Relaxed structures from a DFT study of the coincidence interface of Si-terminated CoSi2(111) with N-terminated wurtzite AlN(000-1)

They can include metastable forms and reference structures, such as a clean host or a free molecule. Learned potentials proposed many of the starting structures, and made any amorphous part.

A slab (Al52Co36N52Si72, net moment 8 μB), relaxed in r2SCAN with the first 53 atoms held:
212
Lattice="11.2757 0 0 -5.6379 9.765 0 0 0 34.1529" pbc="T T F"
N 0.176 6.709 13.933
N 9.715 0.719 14.128
N 1.488 1.466 14.144
N 4.488 2.232 14.082
N 7.559 2.936 14.065
N -0.649 3.712 14.076
N 2.351 4.533 14.076
N 5.415 5.24 14.071
N -2.798 5.924 14.06
N 3.19 7.514 14.073
N 6.252 8.213 14.133
N -2.012 8.928 14.088
N 0.988 9.7 14.066
Al 6.229 1.706 14.629
Al 4.09 4 14.637
Al 7.144 4.7 14.635
Al -0.272 8.388 14.647
Al 3.259 0.918 14.724
Al 9.303 2.517 14.722
Al 1.117 3.248 14.742
Al -1.04 5.482 14.658
Al 1.856 6.281 14.653
Al 4.889 6.96 14.717
Al -3.301 7.631 14.746
Al 2.716 9.279 14.742
Al 0.179 0.21 14.852
Si 0.177 4.501 16.937
Si 2.111 7.807 16.919
Si -1.71 7.852 16.924
Si 2.057 1.276 17.02
Si 5.848 1.311 17.035
Si 9.615 1.294 17.004
Si 3.943 4.515 17.041
Si 7.682 4.557 17.039
Co 0.189 6.721 17.041
Si 5.817 7.832 16.998
Co 7.775 0.165 17.433
Co -3.564 6.808 17.437
Co 0.189 0.208 17.472
Co 3.943 0.233 17.485
Co -1.701 3.445 17.493
Co 1.996 3.418 17.505
Co 3.966 6.725 17.461
Co 5.824 3.458 17.642
Si 2.048 5.628 18.245
Si -1.681 5.663 18.233
Si 5.842 5.656 18.334
Si 0.211 8.884 18.257
Si 7.712 2.344 18.367
Si 0.158 2.354 18.411
Si 3.924 2.384 18.403
Si -3.567 8.929 18.377
Si 3.972 8.88 18.377
N 3.216 0.968 6.819
N 9.28 2.466 6.783
N 4.081 3.968 6.833
N -1.122 5.465 6.831
N 4.951 6.967 6.783
N -0.26 8.471 6.822
N 0.176 0.207 6.9
N 6.244 1.714 6.909
N 1.04 3.209 6.899
N 7.111 4.719 6.909
N 1.91 6.225 6.904
N -3.29 7.731 6.896
N 2.782 9.23 6.896
Al 9.705 0.783 7.23
Al 1.532 1.44 7.247
Al 4.462 2.233 7.21
Al 7.609 2.946 7.235
Al -0.749 3.721 7.18
Al 2.391 4.451 7.24
Al 5.327 5.244 7.195
Al -2.806 5.96 7.233
Al 0.121 6.737 7.192
Al 3.281 7.458 7.222
Al 6.202 8.173 7.232
Al -1.95 9.019 7.191
Al 1.001 9.681 7.232
N 9.731 0.691 9.176
N 1.466 1.464 9.187
N 4.523 2.202 9.19
N 7.544 2.968 9.187
N -0.668 3.696 9.164
N 2.339 4.465 9.179
N 5.394 5.22 9.184
N -2.875 5.972 9.174
N 0.197 6.717 9.171
N 3.206 7.483 9.169
N 6.259 8.24 9.178
N -2.011 8.961 9.17
N 1.062 9.745 9.174
Al -1.113 5.453 9.625
Al -0.262 8.475 9.631
Al 0.181 0.21 9.731
Al 3.212 0.951 9.677
Al 6.247 1.719 9.714
Al 9.299 2.458 9.664
Al 1.045 3.213 9.715
Al 4.093 3.964 9.667
Al 7.111 4.718 9.71
Al 1.918 6.223 9.686
Al 4.954 6.976 9.667
Al -3.296 7.723 9.711
Al 2.784 9.229 9.711
N 3.204 0.952 11.631
N 6.243 1.711 11.64
N 9.299 2.456 11.615
N 1.065 3.21 11.641
N 4.084 3.975 11.622
N 7.126 4.71 11.634
N -1.12 5.448 11.564
N 1.931 6.23 11.596
N 4.948 6.987 11.619
N -3.302 7.708 11.636
N -0.27 8.48 11.572
N 2.777 9.241 11.632
N 0.181 0.21 11.659
Al 0.175 6.718 12.046
Al 4.498 2.216 12.144
Al 7.564 2.951 12.142
Al -0.674 3.714 12.137
Al 2.351 4.488 12.147
Al 5.39 5.232 12.138
Al -2.831 5.955 12.137
Al 3.211 7.489 12.145
Al -1.998 8.958 12.144
Al 1.026 9.711 12.14
Al 9.723 0.714 12.19
Al 1.483 1.459 12.199
Al 6.249 8.222 12.193
Si 3.946 0.216 19.848
Si 7.717 0.201 19.831
Si -1.697 3.457 19.847
Si -3.569 6.732 19.822
Si 0.191 6.72 19.778
Si 3.956 6.718 19.828
Si 0.189 0.205 19.86
Si 2.056 3.457 19.86
Si 5.827 3.463 19.916
Co -1.668 5.649 20.513
Co 2.048 5.65 20.522
Co 0.193 8.865 20.524
Co 0.181 2.374 20.647
Co 3.935 2.374 20.65
Co 7.715 2.362 20.628
Co 5.833 5.651 20.61
Co -3.567 8.891 20.625
Co 3.947 8.884 20.623
Si 2.063 1.29 21.417
Si 5.827 1.27 21.383
Si 9.583 1.285 21.415
Si 0.186 4.558 21.387
Si 3.933 4.567 21.374
Si 7.726 4.558 21.367
Si -1.683 7.8 21.386
Si 2.064 7.799 21.391
Si 5.829 7.805 21.404
Si -1.684 5.638 22.849
Si 0.186 2.38 22.939
Si 3.944 2.376 22.936
Si 7.708 2.373 22.921
Si 2.06 5.639 22.855
Si 5.828 5.637 22.909
Si -3.565 8.886 22.924
Si 0.19 8.878 22.856
Si 3.943 8.883 22.922
Co 2.065 1.291 23.712
Co 5.827 1.273 23.677
Co 9.583 1.287 23.709
Co 0.188 4.564 23.676
Co 3.935 4.561 23.67
Co 7.721 4.556 23.663
Co -1.678 7.796 23.676
Co 2.057 7.796 23.68
Co 5.828 7.803 23.7
Si 0.187 0.205 24.492
Si 3.95 0.197 24.481
Si 7.702 0.196 24.484
Si -1.685 3.469 24.476
Si 2.062 3.473 24.478
Si 5.828 3.464 24.454
Si -3.56 6.719 24.475
Si 0.189 6.719 24.495
Si 3.939 6.722 24.478
Si 2.067 1.292 26.006
Si 5.826 1.287 25.979
Si 9.584 1.291 26.005
Si 7.71 4.55 25.969
Si 0.188 4.553 25.979
Si 3.943 4.551 25.973
Si -1.686 7.799 25.979
Si 2.063 7.799 25.982
Si 5.826 7.802 25.998
Co 5.827 3.463 26.737
Co 0.188 0.206 26.775
Co 3.949 0.205 26.765
Co 7.703 0.205 26.768
Co -1.691 3.465 26.76
Co 2.068 3.466 26.762
Co -3.568 6.715 26.76
Co 0.188 6.717 26.784
Co 3.945 6.716 26.762
Si 0.188 2.384 27.429
Si 3.952 2.381 27.415
Si 7.7 2.381 27.417
Si -1.692 5.632 27.438
Si 2.068 5.633 27.439
Si 5.827 5.627 27.415
Si -3.566 8.882 27.431
Si 0.188 8.886 27.443
Si 3.942 8.883 27.434

A slab (Al52Co36N52Si72), relaxed in r2SCAN with the first 53 atoms held:
212
Lattice="11.2757 0 0 -5.6379 9.765 0 0 0 34.6476" pbc="T T F"
N 0.176 6.709 17.26
N 4.488 2.232 17.409
N 7.559 2.936 17.392
N -0.649 3.712 17.403
N 2.351 4.533 17.403
N 5.415 5.24 17.398
N -2.798 5.924 17.387
N 3.19 7.514 17.4
N -2.012 8.928 17.415
N 0.988 9.7 17.393
N 9.715 0.719 17.455
N 1.488 1.466 17.471
N 6.252 8.213 17.46
Al 6.229 1.706 17.956
Al 9.303 2.517 18.049
Al 4.09 4 17.964
Al 7.144 4.7 17.962
Al -1.04 5.482 17.985
Al 1.856 6.281 17.98
Al 4.889 6.96 18.044
Al -0.272 8.388 17.974
Al 3.259 0.918 18.051
Al 1.117 3.248 18.069
Al -3.301 7.631 18.073
Al 2.716 9.279 18.069
Al 0.179 0.21 18.179
Si 2.111 7.807 20.246
Si 2.057 1.276 20.347
Si 9.615 1.294 20.331
Si 0.177 4.501 20.264
Si 5.817 7.832 20.325
Si -1.71 7.852 20.251
Si 5.848 1.311 20.362
Si 3.943 4.515 20.368
Si 7.682 4.557 20.366
Co 0.189 6.721 20.368
Co 0.189 0.208 20.799
Co 3.943 0.233 20.812
Co 7.775 0.165 20.76
Co -1.701 3.445 20.82
Co 1.996 3.418 20.832
Co 3.966 6.725 20.788
Co -3.564 6.808 20.764
Co 5.824 3.458 20.969
Si 2.048 5.628 21.572
Si -1.681 5.663 21.56
Si 0.211 8.884 21.584
Si 7.712 2.344 21.694
Si 0.158 2.354 21.738
Si 3.924 2.384 21.73
Si 5.842 5.656 21.661
Si -3.567 8.929 21.704
Si 3.972 8.88 21.704
Si 5.597 3.621 6.314
Si -2.245 4.362 6.433
Si 6.398 7.823 6.546
Si -1.662 7.982 6.502
Si 2.069 4.139 6.794
Si 7.153 0.29 6.895
Si 3.294 6.518 6.943
Co 4.866 0.073 7.035
Co 7.612 2.618 6.964
Co 5.45 5.849 7.04
Co -3.062 6.451 7.04
Co 3.724 2.52 7.129
Co -0.14 3.973 7.182
Si 9.652 0.171 7.373
Si 9.589 2.518 8.028
Si 7.133 4.689 8.01
Co 1.368 6.081 8.014
Co 2.642 8.411 8.017
Si 5.824 1.858 8.071
Si 4.102 4.373 8.133
Si -0.999 5.753 8.092
Co -5.157 9.65 8.127
Si 2.933 0.714 8.199
Si 1.119 2.422 8.154
Si 0.322 8.235 8.165
Si 4.841 7.633 8.368
Si -3.41 8.167 8.362
N 9.343 2.455 9.849
N 6.157 1.762 9.88
N 1.112 3.061 9.927
N 4.087 4.089 9.919
N 7.123 4.716 9.858
N -1.145 5.506 9.925
N -0.205 8.457 9.947
N 3.206 0.932 10.024
N 1.854 6.169 10.009
N 2.754 9.209 10.013
N 0.199 0.192 10.117
N 4.961 7.07 10.073
N -3.28 7.772 10.084
Al 7.566 2.949 10.417
Al -0.628 3.708 10.438
Al 9.727 0.661 10.5
Al 4.453 2.268 10.514
Al 2.305 4.453 10.484
Al 5.407 5.295 10.521
Al -2.863 5.972 10.5
Al 3.131 7.463 10.533
Al 1.061 9.755 10.494
Al 0.191 6.708 10.561
Al -1.908 8.986 10.596
Al 1.478 1.384 10.668
Al 6.253 8.279 10.69
N 7.561 2.962 12.344
N 9.718 0.716 12.426
N 4.501 2.237 12.412
N -0.668 3.709 12.358
N 2.343 4.443 12.404
N 5.394 5.227 12.415
N -2.867 5.961 12.399
N 3.204 7.464 12.449
N 1.03 9.754 12.406
N 1.489 1.448 12.528
N 0.162 6.722 12.45
N 6.26 8.22 12.545
N -1.972 8.976 12.468
Al 6.248 1.731 12.994
Al 9.296 2.462 12.985
Al 1.051 3.211 13.033
Al 4.076 3.982 13.016
Al 7.123 4.706 13
Al -1.129 5.446 12.983
Al 1.915 6.206 12.991
Al 4.935 6.975 13.048
Al -0.24 8.485 13.022
Al 2.773 9.234 12.996
Al 0.161 0.214 13.079
Al 3.226 0.964 13.065
Al -3.277 7.711 13.054
N 6.243 1.722 14.902
N 9.295 2.464 14.897
N 1.056 3.216 14.93
N 4.083 3.978 14.918
N 7.124 4.705 14.901
N -1.124 5.44 14.868
N 1.924 6.22 14.881
N 4.944 6.975 14.942
N -3.287 7.703 14.942
N -0.261 8.48 14.899
N 2.772 9.242 14.908
N 0.172 0.213 14.972
N 3.217 0.956 14.955
Al 0.178 6.71 15.405
Al 9.715 0.712 15.544
Al 4.507 2.222 15.509
Al 7.564 2.953 15.492
Al -0.676 3.708 15.504
Al 2.343 4.489 15.504
Al 5.394 5.23 15.502
Al -2.834 5.95 15.495
Al 3.201 7.49 15.495
Al 6.251 8.223 15.55
Al -1.993 8.956 15.519
Al 1.035 9.72 15.493
Al 1.476 1.462 15.557
Si -3.572 6.734 23.143
Si 0.191 6.72 23.131
Si 3.96 6.721 23.148
Si 0.189 0.205 23.177
Si 3.942 0.217 23.169
Si 7.72 0.202 23.153
Si -1.697 3.452 23.168
Si 2.056 3.452 23.182
Si 5.827 3.463 23.237
Co -1.673 5.646 23.854
Co 2.054 5.647 23.863
Co 5.833 5.653 23.944
Co 0.192 8.871 23.866
Co 0.18 2.368 23.982
Co 3.932 2.372 23.982
Co 7.717 2.358 23.962
Co -3.571 8.894 23.961
Co 3.951 8.887 23.959
Si 7.72 4.553 24.747
Si 2.063 1.291 24.818
Si 5.825 1.278 24.768
Si 9.584 1.286 24.816
Si 0.187 4.549 24.759
Si 3.94 4.562 24.756
Si -1.69 7.804 24.758
Si 2.07 7.803 24.764
Si 5.829 7.807 24.802
Si -1.687 5.635 26.2
Si 2.065 5.635 26.206
Si 5.829 5.637 26.245
Si 0.19 8.884 26.209
Si 0.187 2.372 26.278
Si 3.943 2.376 26.271
Si 7.708 2.372 26.258
Si -3.572 8.89 26.265
Si 3.95 8.888 26.264
Co 5.826 1.278 27.049
Co 0.188 4.559 27.035
Co 3.939 4.56 27.037
Co 7.718 4.553 27.028
Co -1.682 7.797 27.034
Co 2.06 7.797 27.04
Co 2.067 1.291 27.1
Co 9.582 1.29 27.098
Co 5.828 7.801 27.084
Si 3.952 0.192 27.74
Si 7.7 0.193 27.741
Si -1.685 3.474 27.732
Si 2.062 3.476 27.733
Si 5.828 3.466 27.705
Si -3.558 6.716 27.726
Si 0.188 6.719 27.72
Si 3.937 6.722 27.734
Si 0.186 0.202 27.773

A slab (Al52Co36N52Si72, net moment 1.1 μB), relaxed in r2SCAN with the first 53 atoms held:
212
Lattice="11.2757 0 0 -5.6379 9.765 0 0 0 34.6476" pbc="T T F"
N 0.176 6.709 17.26
N 4.488 2.232 17.409
N 7.559 2.936 17.392
N -0.649 3.712 17.403
N 2.351 4.533 17.403
N 5.415 5.24 17.398
N -2.798 5.924 17.387
N 3.19 7.514 17.4
N -2.012 8.928 17.415
N 0.988 9.7 17.393
N 9.715 0.719 17.455
N 1.488 1.466 17.471
N 6.252 8.213 17.46
Al 6.229 1.706 17.956
Al 9.303 2.517 18.049
Al 4.09 4 17.964
Al 7.144 4.7 17.962
Al -1.04 5.482 17.985
Al 1.856 6.281 17.98
Al 4.889 6.96 18.044
Al -0.272 8.388 17.974
Al 3.259 0.918 18.051
Al 1.117 3.248 18.069
Al -3.301 7.631 18.073
Al 2.716 9.279 18.069
Al 0.179 0.21 18.179
Si 2.111 7.807 20.246
Si 2.057 1.276 20.347
Si 9.615 1.294 20.331
Si 0.177 4.501 20.264
Si 5.817 7.832 20.325
Si -1.71 7.852 20.251
Si 5.848 1.311 20.362
Si 3.943 4.515 20.368
Si 7.682 4.557 20.366
Co 0.189 6.721 20.368
Co 0.189 0.208 20.799
Co 3.943 0.233 20.812
Co 7.775 0.165 20.76
Co -1.701 3.445 20.82
Co 1.996 3.418 20.832
Co 3.966 6.725 20.788
Co -3.564 6.808 20.764
Co 5.824 3.458 20.969
Si 2.048 5.628 21.572
Si -1.681 5.663 21.56
Si 0.211 8.884 21.584
Si 7.712 2.344 21.694
Si 0.158 2.354 21.738
Si 3.924 2.384 21.73
Si 5.842 5.656 21.661
Si -3.567 8.929 21.704
Si 3.972 8.88 21.704
Si 5.612 3.623 6.325
Si -2.273 4.379 6.409
Si 6.399 7.832 6.539
Si -1.659 7.992 6.515
Si 2.096 4.123 6.719
Si 7.151 0.288 6.882
Si 3.318 6.507 6.907
Co 4.865 0.095 7.025
Co 7.62 2.619 6.964
Co 5.471 5.85 7.028
Co -3.066 6.454 7.032
Co 3.757 2.493 7.106
Co -0.138 3.947 7.111
Si 9.652 0.173 7.352
Co 1.314 6.087 7.928
Si 9.576 2.517 8.037
Si 7.136 4.693 8.013
Co 2.646 8.412 8
Si 5.836 1.86 8.073
Si 4.086 4.38 8.115
Si -1.019 5.75 8.075
Co -5.156 9.651 8.119
Si 2.919 0.708 8.195
Si 1.127 2.453 8.165
Si 0.314 8.252 8.156
Si 4.835 7.627 8.362
Si -3.414 8.164 8.363
N 6.161 1.76 9.879
N 9.344 2.459 9.854
N 1.112 3.072 9.926
N 4.083 4.084 9.907
N 7.123 4.716 9.857
N -1.147 5.499 9.91
N -0.206 8.458 9.941
N 3.203 0.935 10.018
N 2.756 9.206 10.001
N 0.199 0.193 10.115
N 1.859 6.166 10.066
N 4.96 7.069 10.068
N -3.281 7.77 10.084
Al 7.565 2.95 10.421
Al -0.629 3.711 10.448
Al 9.727 0.658 10.498
Al 4.454 2.268 10.51
Al 2.31 4.461 10.502
Al 5.402 5.292 10.516
Al -2.862 5.972 10.5
Al 3.127 7.459 10.539
Al 1.064 9.75 10.492
Al 0.196 6.705 10.56
Al -1.909 8.987 10.593
Al 1.475 1.386 10.665
Al 6.25 8.279 10.688
N 7.561 2.962 12.345
N 9.717 0.717 12.424
N 4.503 2.235 12.409
N -0.668 3.711 12.362
N 2.348 4.431 12.418
N 5.392 5.225 12.412
N -2.867 5.96 12.398
N 1.031 9.752 12.404
N 1.488 1.448 12.525
N 0.151 6.724 12.453
N 3.209 7.471 12.457
N 6.26 8.219 12.543
N -1.974 8.978 12.465
Al 6.248 1.729 12.993
Al 9.296 2.462 12.987
Al 1.052 3.209 13.04
Al 4.078 3.979 13.02
Al 7.121 4.706 12.999
Al -1.131 5.448 12.987
Al 1.913 6.205 12.975
Al 4.935 6.974 13.049
Al -0.242 8.486 13.022
Al 2.774 9.235 13
Al 0.161 0.213 13.077
Al 3.225 0.965 13.064
Al -3.277 7.711 13.052
N 6.243 1.721 14.902
N 9.295 2.464 14.898
N 1.055 3.215 14.934
N 4.086 3.977 14.921
N 7.124 4.705 14.9
N -1.125 5.439 14.871
N 1.923 6.22 14.874
N 4.945 6.974 14.943
N -3.287 7.703 14.94
N -0.261 8.481 14.899
N 2.772 9.244 14.911
N 0.172 0.212 14.971
N 3.216 0.956 14.954
Al 0.179 6.71 15.403
Al 9.715 0.712 15.544
Al 4.507 2.221 15.51
Al 7.563 2.952 15.492
Al -0.677 3.708 15.505
Al 2.343 4.491 15.501
Al 5.394 5.23 15.503
Al -2.834 5.951 15.496
Al 3.2 7.489 15.492
Al 6.251 8.222 15.549
Al -1.993 8.957 15.519
Al 1.034 9.72 15.493
Al 1.476 1.461 15.558
Si -3.572 6.734 23.143
Si 0.191 6.72 23.131
Si 3.96 6.721 23.148
Si 0.189 0.205 23.177
Si 3.942 0.217 23.169
Si 7.72 0.202 23.153
Si -1.697 3.452 23.168
Si 2.056 3.452 23.182
Si 5.827 3.463 23.237
Co -1.673 5.646 23.854
Co 2.054 5.647 23.863
Co 5.833 5.653 23.944
Co 0.192 8.871 23.866
Co 0.18 2.368 23.982
Co 3.932 2.372 23.982
Co 7.717 2.358 23.962
Co -3.571 8.894 23.961
Co 3.951 8.887 23.959
Si 7.72 4.553 24.747
Si 2.063 1.291 24.818
Si 5.825 1.278 24.768
Si 9.584 1.285 24.816
Si 0.187 4.549 24.76
Si 3.94 4.562 24.756
Si -1.69 7.804 24.758
Si 2.07 7.803 24.764
Si 5.829 7.807 24.802
Si -1.687 5.635 26.2
Si 2.065 5.635 26.206
Si 5.829 5.637 26.244
Si 0.19 8.884 26.209
Si 0.187 2.372 26.278
Si 3.943 2.376 26.271
Si 7.708 2.372 26.258
Si -3.572 8.89 26.265
Si 3.95 8.888 26.264
Co 5.826 1.278 27.049
Co 0.188 4.559 27.035
Co 3.939 4.56 27.037
Co 7.718 4.553 27.028
Co -1.682 7.797 27.034
Co 2.06 7.797 27.04
Co 2.067 1.291 27.1
Co 9.582 1.29 27.098
Co 5.828 7.801 27.084
Si 3.952 0.192 27.74
Si 7.7 0.193 27.741
Si -1.685 3.474 27.732
Si 2.063 3.476 27.733
Si 5.828 3.466 27.705
Si -3.558 6.716 27.727
Si 0.188 6.719 27.72
Si 3.937 6.722 27.734
Si 0.186 0.202 27.773

A slab (Al52Co36N52Si72), relaxed in r2SCAN with the first 53 atoms held:
212
Lattice="11.2757 0 0 -5.6379 9.765 0 0 0 34.0166" pbc="T T F"
N 0.176 6.709 13.933
N 9.715 0.719 14.128
N 1.488 1.466 14.144
N 4.488 2.232 14.082
N 7.559 2.936 14.065
N -0.649 3.712 14.076
N 2.351 4.533 14.076
N 5.415 5.24 14.071
N -2.798 5.924 14.06
N 3.19 7.514 14.073
N 6.252 8.213 14.133
N -2.012 8.928 14.088
N 0.988 9.7 14.066
Al 6.229 1.706 14.629
Al 4.09 4 14.637
Al 7.144 4.7 14.635
Al -0.272 8.388 14.647
Al 3.259 0.918 14.724
Al 9.303 2.517 14.722
Al 1.117 3.248 14.742
Al -1.04 5.482 14.658
Al 1.856 6.281 14.653
Al 4.889 6.96 14.717
Al -3.301 7.631 14.746
Al 2.716 9.279 14.742
Al 0.179 0.21 14.852
Si 0.177 4.501 16.937
Si 2.111 7.807 16.919
Si -1.71 7.852 16.924
Si 2.057 1.276 17.02
Si 5.848 1.311 17.035
Si 9.615 1.294 17.004
Si 3.943 4.515 17.041
Si 7.682 4.557 17.039
Co 0.189 6.721 17.041
Si 5.817 7.832 16.998
Co 7.775 0.165 17.433
Co -3.564 6.808 17.437
Co 0.189 0.208 17.472
Co 3.943 0.233 17.485
Co -1.701 3.445 17.493
Co 1.996 3.418 17.505
Co 3.966 6.725 17.461
Co 5.824 3.458 17.642
Si 2.048 5.628 18.245
Si -1.681 5.663 18.233
Si 5.842 5.656 18.334
Si 0.211 8.884 18.257
Si 7.712 2.344 18.367
Si 0.158 2.354 18.411
Si 3.924 2.384 18.403
Si -3.567 8.929 18.377
Si 3.972 8.88 18.377
N 0.18 0.21 6.929
N 3.215 0.964 6.938
N 6.248 1.715 6.947
N 9.284 2.462 6.938
N 1.049 3.213 6.929
N 4.085 3.966 6.946
N 7.116 4.715 6.946
N -1.122 5.466 6.945
N 1.916 6.219 6.945
N 4.952 6.97 6.938
N -3.292 7.721 6.929
N -0.256 8.474 6.945
N 2.781 9.226 6.93
Al 9.722 0.71 7.239
Al 1.48 1.461 7.243
Al 7.551 2.963 7.246
Al -0.686 3.711 7.23
Al 2.348 4.465 7.233
Al 5.384 5.219 7.247
Al -2.858 5.969 7.23
Al 0.179 6.72 7.229
Al 3.217 7.475 7.231
Al 6.251 8.224 7.241
Al -1.993 8.974 7.233
Al 1.047 9.727 7.233
Al 4.514 2.214 7.25
N 9.728 0.709 9.228
N 1.478 1.457 9.231
N 4.511 2.211 9.244
N 7.556 2.961 9.241
N -0.68 3.702 9.221
N 2.349 4.46 9.225
N 5.382 5.222 9.241
N -2.863 5.971 9.223
N 0.18 6.721 9.226
N 3.222 7.483 9.222
N 6.249 8.228 9.23
N -2.003 8.975 9.224
N 1.05 9.73 9.225
Al -1.124 5.457 9.646
Al 1.924 6.221 9.65
Al 0.181 0.21 9.705
Al 3.207 0.958 9.696
Al 6.248 1.713 9.687
Al 9.294 2.457 9.687
Al 1.053 3.207 9.687
Al 4.082 3.967 9.689
Al 7.119 4.716 9.683
Al 4.952 6.979 9.69
Al -3.298 7.72 9.686
Al -0.262 8.48 9.652
Al 2.784 9.233 9.682
N 6.241 1.711 11.643
N 9.3 2.458 11.641
N 1.064 3.21 11.643
N 4.084 3.975 11.646
N 7.124 4.711 11.637
N -1.119 5.448 11.588
N 1.929 6.23 11.593
N 4.948 6.985 11.646
N -3.301 7.708 11.639
N -0.272 8.478 11.596
N 2.777 9.242 11.636
N 0.181 0.21 11.664
N 3.205 0.952 11.654
Al 0.178 6.717 12.038
Al 4.502 2.215 12.138
Al 7.56 2.953 12.127
Al -0.671 3.712 12.13
Al 2.347 4.489 12.132
Al 5.393 5.231 12.132
Al -2.836 5.956 12.124
Al 3.207 7.49 12.128
Al -2.001 8.956 12.137
Al 1.028 9.714 12.126
Al 9.723 0.711 12.175
Al 1.479 1.46 12.184
Al 6.25 8.224 12.178
Si 3.946 0.216 19.848
Si 7.717 0.201 19.83
Si -1.697 3.457 19.846
Si -3.569 6.732 19.821
Si 0.191 6.72 19.773
Si 3.956 6.718 19.827
Si 0.189 0.205 19.859
Si 2.056 3.457 19.859
Si 5.827 3.463 19.915
Co -1.668 5.65 20.514
Co 2.047 5.65 20.523
Co 0.193 8.864 20.525
Co 0.18 2.375 20.647
Co 7.715 2.362 20.629
Co 5.833 5.651 20.611
Co -3.566 8.891 20.625
Co 3.946 8.884 20.623
Co 3.934 2.374 20.65
Si 2.063 1.29 21.416
Si 5.827 1.27 21.382
Si 9.583 1.285 21.414
Si 0.186 4.559 21.386
Si 3.933 4.567 21.373
Si 7.726 4.559 21.366
Si -1.682 7.8 21.385
Si 2.064 7.799 21.39
Si 5.829 7.805 21.403
Si -1.684 5.639 22.849
Si 0.186 2.38 22.939
Si 3.944 2.376 22.936
Si 7.707 2.373 22.921
Si 2.06 5.638 22.855
Si 5.828 5.637 22.909
Si -3.566 8.887 22.924
Si 0.19 8.878 22.856
Si 3.944 8.884 22.922
Co 2.065 1.291 23.711
Co 5.827 1.273 23.677
Co 9.583 1.287 23.708
Co 0.188 4.563 23.675
Co 3.935 4.561 23.669
Co 7.721 4.555 23.663
Co -1.679 7.796 23.674
Co 2.057 7.796 23.679
Co 5.828 7.803 23.699
Si 0.187 0.205 24.491
Si 3.949 0.197 24.48
Si 7.702 0.196 24.483
Si -1.685 3.469 24.475
Si 2.062 3.473 24.477
Si 5.828 3.464 24.453
Si -3.56 6.719 24.474
Si 0.189 6.719 24.492
Si 3.94 6.722 24.477
Si 2.067 1.292 26.005
Si 5.826 1.287 25.978
Si 9.584 1.291 26.004
Si 7.709 4.549 25.968
Si 0.188 4.553 25.978
Si 3.943 4.551 25.973
Si -1.686 7.8 25.977
Si 2.063 7.8 25.981
Si 5.826 7.802 25.997
Co 5.826 3.463 26.737
Co 0.188 0.206 26.775
Co 3.949 0.205 26.764
Co 7.703 0.205 26.767
Co -1.692 3.465 26.759
Co 2.068 3.466 26.762
Co -3.568 6.715 26.758
Co 0.188 6.717 26.781
Co 3.945 6.716 26.761
Si 0.188 2.384 27.429
Si 3.952 2.381 27.415
Si 7.7 2.381 27.416
Si -1.692 5.632 27.435
Si 2.068 5.633 27.437
Si 5.827 5.627 27.414
Si -3.566 8.882 27.431
Si 0.188 8.886 27.441
Si 3.942 8.883 27.433
